Relaxed point defects in Hf3TiN4 (R-3m)

Each is one defect in a periodic cell, named by the atoms that it adds and removes. Nearby atoms may have rearranged, and its site needn't be the most stable one. Unless it was free, the lattice is the bulk crystal's, which may come from another functional.

P in place of one Hf atom (Hf26N36PTi9), relaxed in r2SCAN:
72
Lattice="4.742 8.2133 0 -9.4839 0 0 -1.5807 0.9126 10.2615" pbc="T T T"
Hf 1.587 2.776 0.03
Hf 0.036 5.455 0.037
Hf 3.131 5.451 0.03
N -6.318 1.818 1.321
N -3.165 1.827 1.334
N -0.001 1.826 1.308
N -4.734 4.563 1.321
N -1.586 4.565 1.313
N -3.156 7.298 1.311
N -0.004 7.305 1.313
N 3.161 7.301 1.308
N 1.579 4.564 1.371
Hf -7.912 0.906 2.644
Hf -1.575 0.909 2.646
Hf -4.74 6.399 2.644
Hf -1.587 6.392 2.645
Hf -4.739 0.9 2.662
Hf 0.005 3.65 2.665
Hf -6.339 3.66 2.667
Hf -3.149 3.654 2.662
Hf 1.583 6.384 2.665
N -7.89 2.728 3.934
N -4.741 2.737 3.919
N -1.592 2.735 3.924
N -6.308 5.469 3.934
N -3.17 5.47 3.923
N -0.006 5.479 3.921
N -4.74 8.212 3.921
N -1.58 8.224 3.923
N 1.578 8.224 3.924
Ti -6.261 1.853 5.108
Ti -3.208 1.852 5.115
Ti -0.008 1.892 5.056
Ti -4.735 4.495 5.108
Ti -1.58 4.568 5.139
Ti -3.096 7.263 5.059
Ti -0.004 7.298 5.139
Ti 3.099 7.274 5.056
Ti 1.577 4.565 5.158
N 0 3.637 6.348
N -6.324 3.651 6.348
N -1.59 6.394 6.35
N 1.592 6.395 6.348
N -8.085 0.81 6.418
N -1.406 0.812 6.417
N -4.741 0.912 6.351
N -3.16 3.65 6.351
N -4.744 6.597 6.418
P -4.742 8.213 7.135
Hf -4.749 2.742 7.605
Hf -1.567 2.743 7.641
Hf -3.156 5.484 7.644
Hf -0.001 5.476 7.598
Hf -1.585 8.205 7.644
Hf 1.583 8.199 7.641
Hf -7.913 2.74 7.651
Hf -6.329 5.483 7.651
N -6.325 1.818 8.942
N -3.157 1.823 8.938
N -7.914 4.569 8.941
N -4.737 4.568 8.942
N -1.575 4.567 8.948
N -0.001 7.294 8.948
N -9.487 1.89 8.993
N -6.38 7.272 8.993
N -3.099 7.265 9.003
Hf -4.748 6.418 10.222
Hf -6.294 9.109 10.229
Hf -3.19 9.116 10.222
Hf -4.743 0.923 10.257
Hf -6.318 3.648 10.255
Hf -3.171 3.646 10.257

P in place of one Ti atom (Hf27N36PTi8), relaxed in r2SCAN:
72
Lattice="4.742 8.2133 0 -9.4839 0 0 -1.5807 0.9126 10.2615" pbc="T T T"
Hf -7.906 2.725 0.006
Hf -4.742 2.738 0
Hf -6.313 5.485 0.006
Hf -3.157 5.483 0
Hf -0.014 5.483 0.004
Hf -1.585 8.206 0
N -6.31 1.826 1.323
N -3.157 1.823 1.328
N -0.017 1.827 1.325
N -1.584 4.548 1.335
N -4.736 4.551 1.323
N 1.58 4.564 1.311
N -3.163 7.302 1.337
N 0.011 7.311 1.335
N 3.152 7.314 1.325
Hf -7.902 0.928 2.626
Hf -4.734 0.919 2.649
Hf -1.587 0.916 2.649
Hf -3.163 3.64 2.649
Hf -4.755 6.379 2.626
Hf -1.569 6.381 2.618
Hf -6.328 3.654 2.653
Hf 0.01 3.654 2.654
Hf 1.582 6.378 2.654
N -7.902 2.732 3.925
N -4.735 2.734 3.916
N -1.588 2.736 3.912
N -6.317 5.477 3.925
N -0.006 5.479 3.921
N 1.578 8.22 3.912
N -3.161 5.558 3.961
N -4.67 8.172 3.962
N -1.651 8.172 3.961
Ti -3.163 1.826 5.144
Ti -6.302 1.861 5.131
Ti -0.022 1.859 5.126
Ti -4.763 4.527 5.131
Ti -1.558 4.529 5.135
Ti 1.583 4.562 5.117
P -3.161 7.301 5.131
Ti 0.041 7.299 5.135
Ti 3.121 7.303 5.126
N -7.904 0.83 6.3
N -4.747 0.911 6.336
N -1.575 0.909 6.34
N -6.329 3.654 6.345
N -3.163 3.656 6.336
N 0.007 3.652 6.349
N -4.671 6.43 6.3
N -1.653 6.43 6.3
N 1.583 6.381 6.349
Hf -7.901 2.748 7.612
Hf -4.736 2.734 7.609
Hf -1.59 2.734 7.607
Hf -6.33 5.469 7.612
Hf -3.163 5.46 7.636
Hf 0.006 5.472 7.612
Hf -4.754 8.22 7.643
Hf -1.568 8.222 7.636
Hf 1.579 8.224 7.607
N -9.481 1.84 8.927
N -6.328 1.837 8.939
N -7.907 4.565 8.934
N -4.755 4.562 8.939
N -1.564 4.561 8.936
N -6.334 7.291 8.927
N -3.16 7.3 8.924
N 0.01 7.287 8.936
N -3.16 1.825 8.951
Hf -3.158 3.664 10.256
Hf -6.309 9.118 10.257
Hf -0.01 9.117 10.256

P in place of one N atom (Hf27N35PTi9), relaxed in r2SCAN:
72
Lattice="4.742 8.2133 0 -9.4839 0 0 -1.5807 0.9126 10.2615" pbc="T T T"
Hf -0.006 5.479 0.001
N -6.29 1.844 1.297
N -3.192 1.843 1.305
N -0.004 1.84 1.296
N -4.742 4.526 1.297
N -1.58 4.562 1.315
N 1.579 4.564 1.316
N -3.148 7.293 1.298
N 0.001 7.301 1.315
N 3.147 7.296 1.296
Hf -7.847 0.943 2.569
Hf -1.637 0.945 2.574
Hf 0.003 3.654 2.633
Hf -4.741 6.324 2.569
Hf -1.58 6.388 2.635
Hf 1.579 6.384 2.633
Hf -4.743 0.909 2.65
Hf -6.327 3.653 2.655
Hf -3.159 3.653 2.65
N -4.742 2.738 3.915
N -7.893 2.768 3.914
N -1.592 2.771 3.912
N -6.344 5.451 3.914
N -3.139 5.451 3.914
N -0.001 5.476 3.912
N -1.549 8.206 3.914
N 1.546 8.207 3.912
P -4.741 8.213 4.085
Ti -6.324 1.82 5.142
Ti -3.161 1.825 5.145
Ti -7.902 4.562 5.137
Ti -4.738 4.567 5.142
Ti -1.585 4.555 5.138
Ti 0.005 7.308 5.138
Ti -0.003 2.057 5.151
Ti -2.962 7.186 5.159
Ti 2.959 7.187 5.151
N -4.743 0.911 6.342
N -6.324 3.651 6.339
N -3.16 3.652 6.342
N -7.862 0.936 6.374
N -1.622 0.937 6.375
N 0.001 3.689 6.394
N -4.741 6.34 6.374
N -1.545 6.368 6.39
N 1.548 6.368 6.394
Hf -4.739 8.212 7.545
Hf -7.89 2.745 7.633
Hf -4.743 2.738 7.601
Hf -1.593 2.746 7.632
Hf -6.322 5.46 7.633
Hf -3.159 5.462 7.636
Hf -0.002 5.477 7.62
Hf -1.568 8.218 7.636
Hf 1.567 8.22 7.632
N -9.487 1.812 8.918
N -6.32 1.825 8.932
N -3.16 1.824 8.937
N -7.907 4.565 8.948
N -4.741 4.561 8.932
N -6.313 7.31 8.918
N -3.171 7.306 8.917
N -1.576 4.565 8.957
N 0 7.296 8.957
Hf -6.316 3.646 10.247
Hf -4.737 6.393 10.246
Hf -3.163 9.119 10.246
Hf -4.746 0.92 10.255
Hf -3.169 3.65 10.255
Hf 0.001 3.651 10.258
Hf 1.58 6.386 10.258
Hf -6.317 9.123 10.257
